Relaxed point defects in CuBe2GaS4 (I-42m)

Each is one defect in a periodic cell, named by the atoms that it adds and removes. Nearby atoms may have rearranged, and its site needn't be the most stable one. Unless it was free, the lattice is the bulk crystal's, which may come from another functional.

As in place of one S atom (AsBe12Cu6Ga6S23, charge +1), loosely relaxed in r2SCAN:
48
Lattice="2.5382 -7.6145 -5.1012 2.5382 7.6145 -5.1012 7.6145 -2.5382 5.1012" pbc="T T T"
Be 5.268 -2.333 -7.845
Be 7.881 -0.198 -7.489
S 6.372 -1.212 -6.508
S 3.797 1.324 -6.488
S 3.639 -4.153 -6.125
Cu 2.547 -2.539 -5.098
Cu 7.661 -2.5 -5.12
Ga 10.156 0.009 -5.086
Ga 5.06 0.065 -5.097
Ga 5.401 -5.185 -5.018
As 3.526 -6.123 -4.005
S 6.465 -3.759 -3.675
S 11.386 -3.834 -3.687
S 3.837 -1.272 -3.73
S 8.891 -1.25 -3.702
S 6.382 1.291 -3.74
S 3.796 3.817 -3.71
Be 5.103 -2.519 -2.554
Be 2.548 -0.02 -2.563
Be 7.618 0.009 -2.551
Be 5.117 2.532 -2.576
Be 10.066 2.57 -2.554
Be 7.561 5.023 -2.59
Be 7.689 -5.056 -2.529
Be 2.442 -4.897 -2.531
Be 10.157 -2.497 -2.527
S 3.915 1.222 -1.456
S 8.759 -8.966 -1.42
S 6.353 -6.323 -1.409
S 3.802 -3.765 -1.406
S 8.939 -3.798 -1.361
S 1.236 -1.273 -1.427
S 6.379 -1.27 -1.395
S 8.864 1.271 -1.38
S 6.325 3.787 -1.39
Cu 5.06 -5.062 -0.053
Cu 10.047 5.003 -0.064
Ga 2.508 -2.52 -0.041
Ga 7.631 -2.538 0.015
Cu 5.148 0.003 0.011
Cu 10.113 0.004 0.021
Ga 7.581 2.49 0.013
S 3.827 -1.285 1.335
S 8.783 -6.241 1.398
S 6.307 -3.803 1.359
S 8.895 -1.281 1.421
S 6.375 1.231 1.46
Be 7.593 -0.131 2.631

As in place of one S atom (AsBe32Cu16Ga16S63, charge -1), relaxed in r2SCAN:
128
Lattice="10.1527 10.1527 0 -10.1527 10.1527 0 0 10.1527 10.2023" pbc="T T T"
Ga -2.512 2.537 0.011
Cu -5.073 5.07 -0.001
Ga -7.615 7.637 0.011
Ga 2.539 7.598 0.003
Cu 0.003 10.146 0.001
Cu 5.08 10.144 0.003
Ga -7.659 12.639 0.04
Ga -2.547 12.686 0
Ga 2.54 12.689 0.001
Cu 0 15.224 0.003
Ga -2.545 17.753 0.014
S -1.293 3.851 1.401
S -3.816 6.349 1.391
S 1.261 6.342 1.392
S -6.316 8.87 1.404
S -1.273 8.892 1.388
S 3.805 8.888 1.393
As -8.963 11.356 1.429
S -3.821 11.426 1.391
S 1.262 11.426 1.394
S 6.343 11.423 1.386
S -6.33 13.986 1.385
S -1.276 13.968 1.392
S 3.805 13.971 1.391
S -3.828 16.488 1.396
S 1.258 16.507 1.388
S -1.295 19.022 1.392
Be -2.544 5.097 2.548
Be -5.066 7.619 2.548
Be 0.002 7.621 2.548
Be -2.543 10.165 2.548
Be -5.094 12.716 2.545
Be 5.087 12.701 2.546
Be -7.601 15.219 2.546
Be 2.536 15.248 2.547
Be 2.542 10.161 2.555
Be -0.002 12.705 2.554
Be 10.124 12.724 2.572
Be -2.546 15.237 2.558
Be -5.077 17.769 2.559
Be -0.002 17.783 2.557
Be -2.534 20.313 2.558
Be 2.558 20.287 2.573
S -1.264 6.357 3.714
S -3.79 8.884 3.715
S 1.276 8.886 3.714
S -6.322 11.427 3.729
S -1.265 11.428 3.713
S 3.818 11.431 3.71
S -8.874 13.974 3.729
S -3.797 13.96 3.721
S 1.279 13.967 3.713
S 6.354 13.966 3.713
S -6.345 16.507 3.721
S -1.27 16.501 3.712
S 3.815 16.504 3.713
S -3.803 19.033 3.716
S 1.279 18.997 3.748
S -1.306 21.582 3.744
Ga -5.069 10.159 5.102
Ga 0.006 10.155 5.113
Cu -2.536 12.683 5.105
Cu 2.541 12.685 5.099
Ga -10.136 15.23 5.103
Ga -5.075 15.227 5.103
Ga -0.003 15.231 5.107
Ga 5.078 15.227 5.104
Cu 2.549 17.743 5.121
Cu -7.614 17.762 5.107
Cu -2.536 17.76 5.106
Cu 7.617 17.759 5.107
Ga -5.071 20.299 5.109
Ga -0.003 20.3 5.082
Cu -2.551 22.846 5.121
Cu 2.541 22.833 5.101
S -1.277 8.887 6.492
S -3.811 11.434 6.496
S 1.272 11.437 6.495
S -6.354 13.966 6.495
S -1.28 13.965 6.49
S 3.801 13.966 6.486
S -8.885 16.51 6.498
S -3.811 16.508 6.497
S 1.263 16.506 6.497
S 6.344 16.508 6.498
S -6.352 19.039 6.492
S -1.277 19.04 6.496
S 3.806 19.04 6.496
S -3.81 21.582 6.496
S 1.262 21.578 6.492
S -1.275 24.122 6.496
Be -2.54 10.171 7.65
Be 0.006 7.624 7.653
Be -5.074 12.707 7.655
Be 0.012 12.718 7.668
Be 5.072 12.694 7.651
Be -7.61 15.248 7.657
Be -2.538 15.238 7.656
Be 2.529 15.235 7.652
Be 7.619 15.239 7.657
Be -5.079 17.779 7.658
Be -0.004 17.777 7.652
Be 5.077 17.781 7.658
Be -7.596 20.331 7.669
Be -2.538 20.314 7.652
Be 2.537 20.315 7.65
Be 0 22.853 7.65
S -1.278 11.426 8.786
S -3.799 13.965 8.818
S 1.293 13.982 8.79
S -6.337 16.505 8.823
S -1.257 16.499 8.816
S 3.819 16.501 8.807
S -8.878 19.027 8.786
S -3.804 19.047 8.815
S 1.275 19.04 8.816
S 6.352 19.041 8.816
S -6.316 21.598 8.792
S -1.26 21.577 8.816
S 3.818 21.577 8.815
S -3.801 24.12 8.806
S 1.275 24.122 8.814
S -1.262 26.653 8.816
Cu 10.104 20.248 10.147
Cu 0.012 15.206 10.195
Cu 5.078 15.22 10.193
Ga -2.54 17.762 10.198
Cu -5.091 20.307 10.198

As in place of one S atom (AsBe32Cu16Ga16S63, atomic moments summing to 0.7 μB), relaxed in r2SCAN:
128
Lattice="10.1527 10.1527 0 -10.1527 10.1527 0 0 10.1527 10.2023" pbc="T T T"
Ga 2.536 7.602 0.001
Cu 0.004 10.143 0.002
Cu 5.076 10.144 0.006
Ga -2.54 12.681 0
Ga 2.541 12.686 0.003
Ga 7.607 12.712 0.018
Cu -5.08 15.213 0.014
Cu 0.007 15.218 0.004
Cu 5.08 15.221 0
Ga -2.536 17.756 0.007
Ga 2.564 17.751 0.019
S -1.302 3.858 1.399
S -3.813 6.346 1.39
S 1.258 6.339 1.389
S -6.303 8.855 1.399
S -1.27 8.888 1.39
S 3.803 8.887 1.391
As -8.938 11.377 1.423
S -3.818 11.418 1.388
S 1.263 11.423 1.392
S 6.335 11.425 1.392
S -6.36 13.951 1.369
S -1.271 13.965 1.388
S 3.809 13.969 1.391
S -3.814 16.497 1.395
S 1.264 16.495 1.394
S -1.27 19.04 1.429
Be 2.533 5.061 2.539
Be 0.002 7.62 2.549
Be -2.537 10.162 2.547
Be -5.095 12.692 2.538
Be -2.55 5.105 2.558
Be -5.052 7.61 2.557
Be 5.068 7.62 2.554
Be 2.54 10.161 2.552
Be 7.598 10.176 2.58
Be 0.004 12.702 2.551
Be 5.08 12.706 2.556
Be 10.061 12.73 2.577
Be -2.539 15.225 2.554
Be 2.548 15.238 2.557
Be 0.018 17.756 2.582
Be 2.566 20.216 2.576
S -1.262 6.357 3.72
S -3.785 8.885 3.72
S 1.28 8.883 3.712
S -6.348 11.409 3.713
S -1.262 11.429 3.709
S 3.816 11.429 3.71
S -8.888 13.95 3.715
S -3.808 13.95 3.705
S 1.283 13.964 3.712
S 6.357 13.968 3.718
S -6.347 16.492 3.704
S -1.271 16.493 3.714
S 3.824 16.503 3.716
S -3.805 19.031 3.716
S 1.279 18.986 3.758
S -1.309 21.58 3.754
Ga -5.07 10.15 5.104
Ga 0.01 10.157 5.1
Cu -2.54 12.683 5.095
Cu 2.547 12.688 5.099
Cu 7.601 12.704 5.129
Ga -10.145 15.225 5.104
Ga -5.078 15.219 5.097
Ga 0.006 15.227 5.105
Ga 5.084 15.228 5.109
Cu 2.566 17.738 5.13
Cu -7.61 17.753 5.095
Cu -2.535 17.757 5.103
Cu 7.625 17.764 5.114
Ga -5.071 20.306 5.106
Ga 0 20.298 5.101
Cu 2.539 22.829 5.1
S -1.265 8.893 6.501
S -3.802 11.432 6.495
S 1.276 11.435 6.491
S -6.356 13.956 6.489
S -1.283 13.963 6.481
S 3.807 13.967 6.488
S -8.88 16.509 6.494
S -3.812 16.502 6.487
S 1.265 16.507 6.495
S 6.351 16.511 6.502
S -6.349 19.03 6.48
S -1.277 19.034 6.495
S 3.812 19.04 6.503
S -3.803 21.578 6.496
S 1.266 21.577 6.495
S -1.272 24.123 6.503
Be 0.008 7.622 7.648
Be -2.532 10.166 7.649
Be 2.576 10.18 7.638
Be 0.021 12.734 7.637
Be 5.09 12.703 7.639
Be -2.537 15.241 7.647
Be 2.546 15.249 7.639
Be -5.072 17.775 7.649
Be -5.077 12.7 7.652
Be -7.611 15.237 7.651
Be 7.622 15.243 7.659
Be -0.001 17.774 7.654
Be 5.085 17.781 7.661
Be -2.534 20.31 7.654
Be 2.54 20.313 7.656
Be 0.002 22.851 7.655
S -1.262 11.462 8.807
S -3.805 13.967 8.807
S 1.286 13.998 8.772
S -6.332 16.495 8.809
S -1.26 16.495 8.811
S 3.825 16.502 8.814
S -8.838 19.035 8.803
S -3.802 19.039 8.81
S 1.275 19.039 8.814
S 6.362 19.051 8.823
S -6.298 21.583 8.775
S -1.257 21.573 8.815
S 3.82 21.576 8.816
S -3.797 24.123 8.812
S 1.278 24.119 8.813
S -1.247 26.658 8.821
Cu 10.068 20.211 10.131
Ga 2.506 12.648 10.151
Cu 0.006 15.21 10.194
Ga -2.536 17.761 10.2
Cu -5.08 20.297 10.196

Ni in place of one Ga atom (Be12Cu6Ga5NiS24, charge -1, atomic moments summing to 1.8 μB), loosely relaxed in r2SCAN:
48
Lattice="2.5382 -7.6145 -5.1012 2.5382 7.6145 -5.1012 7.6145 -2.5382 5.1012" pbc="T T T"
Be 5.109 -2.521 -7.661
Be 7.588 -0.027 -7.666
Be 5.046 2.513 -7.663
S 3.81 -3.791 -6.492
S 6.322 -1.243 -6.542
S 3.828 1.245 -6.542
Cu 7.559 -2.489 -5.152
Ga 5.08 -5.062 -5.1
Cu 2.594 -2.484 -5.053
Ni 5.071 -0.001 -5.111
Ga 10.132 0.006 -5.106
Cu 2.585 2.475 -5.145
Ga 5.075 5.039 -5.106
Cu 7.568 2.475 -5.047
S 3.806 -6.343 -3.734
S 6.349 -3.791 -3.708
S 11.419 -3.813 -3.728
S 8.861 -1.266 -3.723
S 3.841 -1.243 -3.655
S 6.316 1.231 -3.667
S 3.809 3.774 -3.717
Be 7.612 -5.067 -2.55
Be 10.171 -2.509 -2.562
Be 7.585 0.013 -2.552
Be 5.099 2.504 -2.553
Be 7.609 5.068 -2.554
Be 5.049 -2.524 -2.536
Be 2.566 -0.033 -2.539
Be 10.153 2.524 -2.549
S 8.88 -8.884 -1.395
S 6.332 -6.34 -1.401
S 3.806 -3.844 -1.385
S 8.898 -3.812 -1.392
S 1.26 -1.286 -1.379
S 6.352 -1.279 -1.362
S 3.807 1.268 -1.368
S 8.894 1.254 -1.379
S 6.335 3.819 -1.381
Ga 7.631 -2.55 0.009
Cu 5.077 -0.007 0.013
Ga 7.614 2.538 -0.009
Cu 10.146 5.071 -0.007
S 8.884 -6.328 1.366
S 6.339 -3.825 1.389
S 3.809 -1.288 1.379
S 8.898 -1.277 1.401
S 6.348 1.264 1.394
Be 7.629 0.001 2.555

Ni in place of one Ga atom (Be12Cu6Ga5NiS24, charge +1, atomic moments summing to 1.8 μB), loosely relaxed in r2SCAN:
48
Lattice="2.5382 -7.6145 -5.1012 2.5382 7.6145 -5.1012 7.6145 -2.5382 5.1012" pbc="T T T"
Cu 5.072 -0.002 -10.196
Be 5.065 -2.538 -7.65
Be 7.609 0.003 -7.651
S 3.799 -3.811 -6.494
S 6.321 -1.248 -6.488
S 3.84 1.24 -6.483
Cu 2.578 2.484 -5.151
Ga 5.077 -5.073 -5.099
Cu 2.572 -2.51 -5.076
Cu 7.579 -2.496 -5.148
Ni 5.088 0.001 -5.083
Cu 7.587 2.502 -5.064
Ga 5.067 5.066 -5.1
S 3.811 -6.348 -3.712
S 6.354 -3.802 -3.718
S 11.421 -3.812 -3.712
S 3.82 -1.255 -3.721
S 8.891 -1.273 -3.713
S 6.337 1.259 -3.707
S 3.795 3.79 -3.712
Be 7.615 -5.076 -2.553
Be 5.073 -2.532 -2.559
Be 2.537 -0.008 -2.56
Be 7.607 -0.012 -2.557
Be 7.602 5.082 -2.553
Be 2.554 -5.088 -2.546
Be 10.164 -2.544 -2.546
Be 5.062 2.519 -2.549
S 8.886 -8.893 -1.393
S 6.345 -6.339 -1.389
S 3.816 -3.815 -1.383
S 8.886 -3.812 -1.391
S 1.261 -1.269 -1.392
S 6.342 -1.273 -1.395
S 8.896 1.247 -1.393
S 3.796 1.256 -1.393
S 6.33 3.807 -1.381
Ga 7.622 -7.61 -0.001
Ga 7.607 -2.547 0.001
Cu 5.074 -0.014 -0.01
Ga 7.615 2.525 0.009
S 8.906 -6.348 1.39
S 6.332 -3.823 1.396
S 3.796 -1.27 1.393
S 8.879 -1.274 1.383
S 6.337 1.257 1.389
Be 7.63 -5.082 2.548
Be 7.609 -0.008 2.544

Ni in place of one Ga atom (Be12Cu6Ga5NiS24, charge -3), loosely relaxed in r2SCAN:
48
Lattice="2.5382 -7.6145 -5.1012 2.5382 7.6145 -5.1012 7.6145 -2.5382 5.1012" pbc="T T T"
Be 5.168 -2.489 -7.624
Be 7.546 -0.077 -7.616
Be 4.992 2.478 -7.612
S 3.819 -3.796 -6.493
S 6.297 -1.229 -6.507
S 3.842 1.222 -6.506
Ga 5.079 -5.076 -5.099
Cu 2.592 -2.489 -5.066
Cu 7.553 -2.487 -5.148
Ni 5.066 -0.021 -5.092
Ga 10.116 0.006 -5.091
Cu 2.592 2.473 -5.137
Cu 7.562 2.476 -5.053
Ga 5.075 5.023 -5.103
S 3.803 -6.346 -3.723
S 6.341 -3.796 -3.708
S 11.419 -3.806 -3.707
S 8.844 -1.26 -3.724
S 3.85 -1.24 -3.697
S 6.297 1.22 -3.707
S 3.816 3.763 -3.71
Be 4.991 -2.496 -2.581
Be 2.607 -0.083 -2.587
Be 7.553 0.067 -2.605
Be 5.152 2.476 -2.6
Be 7.611 5.062 -2.554
Be 7.606 -5.06 -2.544
Be 10.195 -2.451 -2.52
Be 10.153 2.523 -2.549
S 8.881 -8.877 -1.392
S 6.331 -6.346 -1.405
S 3.802 -3.853 -1.389
S 8.895 -3.804 -1.392
S 1.26 -1.286 -1.372
S 6.347 -1.272 -1.385
S 3.812 1.268 -1.377
S 8.9 1.26 -1.379
S 6.349 3.825 -1.376
Ga 7.625 -2.53 -0.003
Cu 5.082 -0.008 0.007
Ga 7.643 2.558 -0.017
Cu 10.145 5.069 0.004
S 8.871 -6.331 1.364
S 6.349 -3.813 1.388
S 3.817 -1.291 1.375
S 8.903 -1.279 1.404
S 6.358 1.275 1.389
Be 7.644 0.004 2.552

Ni in place of one Ga atom (Be12Cu6Ga5NiS24, charge -2, atomic moments summing to 1 μB), loosely relaxed in r2SCAN:
48
Lattice="2.5382 -7.6145 -5.1012 2.5382 7.6145 -5.1012 7.6145 -2.5382 5.1012" pbc="T T T"
Be 5.135 -2.513 -7.641
Be 7.571 -0.059 -7.644
Be 5.018 2.476 -7.624
S 3.806 -3.797 -6.491
S 6.312 -1.236 -6.534
S 3.824 1.203 -6.522
Cu 7.55 -2.494 -5.152
Ga 5.074 -5.072 -5.1
Cu 2.562 -2.514 -5.069
Cu 12.677 -2.548 -5.093
Ni 5.081 -0.016 -5.113
Ga 10.117 0.004 -5.092
Cu 2.59 2.456 -5.132
Cu 7.577 2.487 -5.059
Ga 5.068 5.02 -5.095
S 3.805 -6.351 -3.725
S 6.337 -3.795 -3.711
S 11.411 -3.816 -3.709
S 3.798 -1.265 -3.669
S 8.848 -1.274 -3.722
S 6.344 1.232 -3.668
S 3.814 3.755 -3.703
Be 4.996 -2.513 -2.56
Be 2.57 -0.077 -2.552
Be 7.578 0.035 -2.567
Be 5.135 2.472 -2.566
Be 7.599 -5.066 -2.543
Be 10.168 -2.495 -2.539
Be 10.151 2.514 -2.538
Be 7.609 5.06 -2.549
S 8.876 -8.885 -1.385
S 6.326 -6.347 -1.405
S 3.791 -3.849 -1.378
S 8.883 -3.815 -1.39
S 1.254 -1.297 -1.36
S 6.344 -1.284 -1.375
S 8.904 1.245 -1.363
S 3.805 1.259 -1.37
S 6.344 3.815 -1.37
Ga 7.62 -2.544 0.009
Cu 5.079 -0.013 0.01
Ga 7.628 2.538 -0.009
S 8.873 -6.35 1.384
S 6.345 -3.824 1.4
S 3.813 -1.296 1.378
S 8.893 -1.284 1.413
S 6.344 1.268 1.395
Be 7.628 0.001 2.556

Ni in place of one Ga atom (Be12Cu6Ga5NiS24, atomic moments summing to 2.6 μB), loosely relaxed in r2SCAN:
48
Lattice="2.5382 -7.6145 -5.1012 2.5382 7.6145 -5.1012 7.6145 -2.5382 5.1012" pbc="T T T"
Be 5.089 -2.532 -7.641
Be 7.604 -0.013 -7.646
Be 5.071 2.521 -7.642
S 3.808 -3.808 -6.491
S 6.343 -1.266 -6.485
S 3.82 1.257 -6.484
Ga 5.076 -5.083 -5.102
Cu 2.569 -2.508 -5.076
Cu 7.593 -2.513 -5.126
Cu 12.685 -2.545 -5.094
Ni 5.085 -0.005 -5.108
Cu 2.561 2.501 -5.129
Cu 7.581 2.5 -5.062
Ga 5.073 5.066 -5.105
S 3.807 -6.351 -3.71
S 6.346 -3.807 -3.715
S 11.424 -3.814 -3.709
S 3.827 -1.254 -3.72
S 8.886 -1.267 -3.713
S 6.327 1.248 -3.709
S 3.802 3.794 -3.713
Be 7.612 -5.08 -2.56
Be 5.066 -2.528 -2.563
Be 2.549 -0.017 -2.564
Be 7.599 0.002 -2.561
Be 5.076 2.516 -2.56
Be 10.157 2.532 -2.55
Be 7.606 5.075 -2.555
Be 10.168 -2.529 -2.542
S 8.883 -8.893 -1.391
S 6.344 -6.342 -1.388
S 3.812 -3.816 -1.389
S 8.884 -3.816 -1.394
S 1.264 -1.272 -1.391
S 6.341 -1.272 -1.39
S 3.801 1.26 -1.393
S 8.887 1.258 -1.387
S 6.333 3.811 -1.39
Ga 7.617 -7.612 -0.003
Ga 7.609 -2.544 -0.007
Cu 5.074 -0.011 -0.003
Ga 7.613 2.538 0.004
S 8.896 -6.338 1.385
S 6.337 -3.82 1.388
S 3.805 -1.274 1.388
S 8.879 -1.277 1.387
S 6.345 1.258 1.388
Be 7.615 -0.006 2.551

Co in place of one Ga atom (Be12CoCu6Ga5S24, atomic moments summing to 3.6 μB), relaxed in r2SCAN:
48
Lattice="2.5382 -7.6145 -5.1012 2.5382 7.6145 -5.1012 7.6145 -2.5382 5.1012" pbc="T T T"
Be 5.092 -2.543 -7.658
Be 7.603 -0.025 -7.659
Be 5.072 2.527 -7.652
S 3.807 -3.806 -6.497
S 6.31 -1.249 -6.515
S 3.843 1.242 -6.512
Ga 5.078 -5.079 -5.103
Cu 2.585 -2.49 -5.082
Cu 7.572 -2.48 -5.127
Cu 12.682 -2.543 -5.097
Co 5.08 -0.003 -5.104
Cu 2.578 2.469 -5.122
Cu 7.568 2.479 -5.064
Ga 5.073 5.062 -5.104
S 3.806 -6.353 -3.717
S 6.348 -3.798 -3.713
S 11.425 -3.809 -3.707
S 8.881 -1.264 -3.718
S 3.838 -1.24 -3.696
S 6.318 1.229 -3.684
S 3.808 3.779 -3.719
Be 7.612 -5.072 -2.551
Be 5.056 -2.536 -2.556
Be 10.165 -2.518 -2.554
Be 2.546 -0.024 -2.55
Be 7.609 0.004 -2.55
Be 5.087 2.523 -2.551
Be 10.159 2.528 -2.547
Be 7.603 5.073 -2.548
S 8.884 -8.886 -1.394
S 6.335 -6.349 -1.397
S 3.81 -3.827 -1.385
S 8.887 -3.8 -1.395
S 1.26 -1.274 -1.385
S 6.341 -1.276 -1.392
S 8.902 1.246 -1.377
S 3.806 1.261 -1.389
S 6.328 3.822 -1.374
Ga 7.62 -7.605 -0.003
Ga 7.6 -2.549 0
Cu 5.079 -0.007 -0.001
Ga 7.619 2.538 0
S 8.908 -6.322 1.378
S 6.322 -3.836 1.394
S 3.813 -1.276 1.383
S 8.881 -1.283 1.394
S 6.338 1.268 1.388
Be 7.612 -0.002 2.544

Co in place of one Ga atom (Be12CoCu6Ga5S24, charge +2), loosely relaxed in r2SCAN:
48
Lattice="2.5382 -7.6145 -5.1012 2.5382 7.6145 -5.1012 7.6145 -2.5382 5.1012" pbc="T T T"
Be 5.045 -2.551 -7.639
S 3.797 -3.813 -6.481
S 6.305 -1.233 -6.413
S 3.864 1.22 -6.413
Ga 5.073 -5.084 -5.098
Cu 2.579 -2.501 -5.055
Cu 7.596 -2.503 -5.135
Cu 12.675 -2.535 -5.098
Co 5.094 -0.009 -5.1
Cu 2.568 2.491 -5.15
Cu 7.565 2.499 -5.049
S 3.867 -1.214 -3.783
S 6.298 1.21 -3.773
S 3.814 -6.363 -3.701
S 6.357 -3.81 -3.723
S 11.436 -3.817 -3.708
S 8.925 -1.276 -3.717
S 3.788 3.813 -3.721
Be 7.614 -5.084 -2.557
Be 5.108 -2.54 -2.562
Be 2.522 0.036 -2.56
Be 7.628 -0.047 -2.561
Be 5.029 2.533 -2.558
Be 7.588 5.086 -2.553
Be 5.09 -7.591 -2.541
Be 2.59 -5.086 -2.539
Be 10.165 -2.576 -2.542
S 8.883 -8.896 -1.405
S 6.346 -6.338 -1.369
S 3.819 -3.789 -1.382
S 8.886 -3.824 -1.38
S 1.272 -1.256 -1.407
S 6.342 -1.264 -1.405
S 8.885 1.247 -1.404
S 3.794 1.263 -1.401
S 6.321 3.794 -1.397
Ga 7.645 -7.608 -0.014
Ga 7.587 -2.554 -0.011
Ga 2.529 -2.526 -0.004
Cu 5.067 -0.025 -0.012
Ga 7.607 2.528 0.018
S 8.923 -6.347 1.411
S 6.312 -3.831 1.399
S 3.784 -1.264 1.395
S 8.863 -1.273 1.363
S 6.332 1.253 1.382
Be 7.624 -5.08 2.55
Be 7.599 -0.004 2.543

Co in place of one Ga atom (Be12CoCu6Ga5S24, charge -2, atomic moments summing to 1.9 μB), relaxed in r2SCAN:
48
Lattice="2.5382 -7.6145 -5.1012 2.5382 7.6145 -5.1012 7.6145 -2.5382 5.1012" pbc="T T T"
Be 5.134 -2.527 -7.669
Be 7.578 -0.056 -7.673
Be 5 2.483 -7.617
S 6.351 -1.29 -6.594
S 3.805 -3.789 -6.497
S 3.837 1.214 -6.494
Ga 5.067 -5.07 -5.102
Cu 2.575 -2.497 -5.065
Cu 7.556 -2.492 -5.125
Co 5.183 -0.07 -5.122
Ga 10.12 0.013 -5.09
Cu 2.573 2.471 -5.136
Cu 7.573 2.484 -5.059
Ga 5.071 5.027 -5.098
S 3.793 -6.347 -3.722
S 6.334 -3.791 -3.705
S 11.418 -3.806 -3.706
S 8.844 -1.257 -3.716
S 3.831 -1.237 -3.687
S 6.316 1.251 -3.662
S 3.805 3.747 -3.721
Be 4.996 -2.509 -2.562
Be 2.589 -0.059 -2.563
Be 7.576 0.061 -2.564
Be 5.128 2.502 -2.568
Be 7.61 5.067 -2.552
Be 7.602 -5.058 -2.539
Be 10.183 -2.466 -2.531
Be 10.151 2.527 -2.544
S 8.872 -8.87 -1.391
S 6.323 -6.348 -1.407
S 3.796 -3.849 -1.386
S 8.89 -3.798 -1.391
S 1.26 -1.284 -1.371
S 6.348 -1.274 -1.391
S 3.811 1.272 -1.375
S 8.907 1.26 -1.366
S 6.335 3.837 -1.371
Ga 7.622 -2.531 0.006
Cu 5.094 0.001 -0.002
Ga 7.628 2.557 -0.018
Cu 10.137 5.072 -0.001
S 8.88 -6.332 1.379
S 6.342 -3.82 1.39
S 3.835 -1.285 1.361
S 8.898 -1.272 1.411
S 6.346 1.285 1.39
Be 7.628 0.008 2.55

Co in place of one Ga atom (Be12CoCu6Ga5S24, charge -4), loosely relaxed in r2SCAN:
48
Lattice="2.5382 -7.6145 -5.1012 2.5382 7.6145 -5.1012 7.6145 -2.5382 5.1012" pbc="T T T"
Be 5.147 -2.451 -7.606
Be 7.523 -0.048 -7.598
Be 4.985 2.535 -7.627
S 3.808 -3.777 -6.489
S 6.245 -1.173 -6.476
S 3.84 1.26 -6.542
Cu 7.522 -2.454 -5.165
Ga 5.072 -5.056 -5.093
Cu 12.668 -2.529 -5.092
Cu 2.651 -2.422 -5.061
Co 4.938 0.03 -5.086
Ga 10.115 0.013 -5.066
Cu 2.64 2.431 -5.095
Ga 5.054 5.039 -5.092
Cu 7.541 2.443 -5.043
S 3.783 -6.321 -3.722
S 6.34 -3.784 -3.693
S 11.402 -3.784 -3.704
S 8.806 -1.261 -3.706
S 3.883 -1.23 -3.656
S 6.255 1.199 -3.714
S 3.804 3.785 -3.688
Be 2.635 -0.058 -2.581
Be 7.537 0.071 -2.598
Be 5.14 2.477 -2.606
Be 7.598 -5.051 -2.53
Be 5 -2.506 -2.547
Be 10.174 -2.434 -2.512
Be 10.148 2.523 -2.538
Be 7.609 5.069 -2.55
S 8.881 -8.879 -1.409
S 6.313 -6.337 -1.412
S 3.798 -3.842 -1.364
S 8.893 -3.79 -1.383
S 1.247 -1.271 -1.366
S 6.34 -1.261 -1.368
S 3.823 1.283 -1.356
S 8.898 1.254 -1.362
S 6.327 3.843 -1.373
Ga 7.617 -2.526 0.024
Cu 5.077 -0.004 0.028
Ga 7.629 2.569 -0.021
S 8.894 -6.275 1.357
S 6.327 -3.838 1.404
S 3.802 -1.278 1.392
S 8.91 -1.274 1.429
S 6.354 1.283 1.405
Be 7.639 0.002 2.559

Co in place of one Ga atom (Be12CoCu6Ga5S24, charge -3, atomic moments summing to 1.4 μB), relaxed in r2SCAN:
48
Lattice="2.5382 -7.6145 -5.1012 2.5382 7.6145 -5.1012 7.6145 -2.5382 5.1012" pbc="T T T"
Be 7.574 -0.05 -7.655
Be 5.152 -2.498 -7.645
Be 5.013 2.499 -7.635
S 3.813 -3.781 -6.513
S 6.321 -1.223 -6.539
S 3.842 1.235 -6.525
Cu 7.558 -2.494 -5.161
Ga 5.077 -5.068 -5.109
Cu 2.581 -2.491 -5.1
Cu 12.665 -2.529 -5.102
Co 4.994 -0.102 -5.073
Ga 10.122 0.01 -5.094
Cu 2.582 2.478 -5.144
Cu 7.591 2.478 -5.073
Ga 5.068 5.025 -5.103
S 3.789 -6.346 -3.725
S 6.348 -3.78 -3.704
S 11.424 -3.798 -3.703
S 8.832 -1.272 -3.728
S 6.312 1.224 -3.721
S 3.804 3.755 -3.704
S 3.77 -1.296 -3.623
Be 7.61 -5.056 -2.554
Be 7.562 0.055 -2.598
Be 5.141 2.48 -2.596
Be 7.612 5.065 -2.56
Be 5.005 -2.527 -2.547
Be 10.183 -2.46 -2.544
Be 2.559 -0.062 -2.541
Be 10.151 2.526 -2.549
S 8.879 -8.874 -1.413
S 6.332 -6.338 -1.429
S 3.811 -3.863 -1.385
S 8.901 -3.795 -1.41
S 1.234 -1.278 -1.368
S 6.332 -1.256 -1.401
S 8.898 1.25 -1.389
S 3.821 1.261 -1.39
S 6.332 3.822 -1.399
Ga 7.618 -2.528 -0.006
Cu 5.076 -0.004 0.004
Ga 7.633 2.554 -0.019
S 8.891 -6.317 1.37
S 6.341 -3.825 1.397
S 3.821 -1.283 1.378
S 8.91 -1.269 1.414
S 6.346 1.271 1.388
Be 7.637 0.008 2.543

Co in place of one Ga atom (Be12CoCu6Ga5S24, charge -1, atomic moments summing to 2.7 μB), relaxed in r2SCAN:
48
Lattice="2.5382 -7.6145 -5.1012 2.5382 7.6145 -5.1012 7.6145 -2.5382 5.1012" pbc="T T T"
Be 7.588 -0.04 -7.653
Be 5.118 -2.528 -7.65
Be 5.039 2.512 -7.644
S 3.81 -3.799 -6.496
S 6.33 -1.261 -6.515
S 3.816 1.251 -6.514
Ga 5.075 -5.077 -5.101
Cu 2.568 -2.507 -5.086
Cu 7.575 -2.516 -5.124
Cu 12.679 -2.543 -5.098
Co 5.077 -0.004 -5.109
Ga 10.132 0.007 -5.098
Cu 2.568 2.494 -5.119
Cu 7.586 2.497 -5.072
Ga 5.076 5.047 -5.103
S 3.8 -6.351 -3.717
S 6.344 -3.801 -3.706
S 11.424 -3.809 -3.704
S 3.822 -1.26 -3.692
S 8.856 -1.268 -3.722
S 6.332 1.247 -3.689
S 3.812 3.774 -3.714
Be 5.036 -2.527 -2.557
Be 10.166 -2.498 -2.552
Be 2.566 -0.041 -2.555
Be 7.594 0.028 -2.562
Be 5.112 2.51 -2.562
Be 7.612 5.069 -2.55
Be 7.609 -5.071 -2.546
Be 10.154 2.529 -2.55
S 8.88 -8.878 -1.391
S 6.33 -6.348 -1.403
S 3.805 -3.837 -1.387
S 8.891 -3.801 -1.397
S 1.261 -1.278 -1.378
S 6.347 -1.276 -1.391
S 3.811 1.265 -1.384
S 8.899 1.257 -1.378
S 6.342 3.817 -1.376
Ga 7.619 -2.54 0.002
Cu 5.084 -0.008 -0.002
Ga 7.627 2.542 -0.006
S 8.888 -6.332 1.375
S 6.339 -3.819 1.391
S 3.818 -1.28 1.379
S 8.898 -1.278 1.4
S 6.345 1.27 1.39
Be 7.626 0 2.547
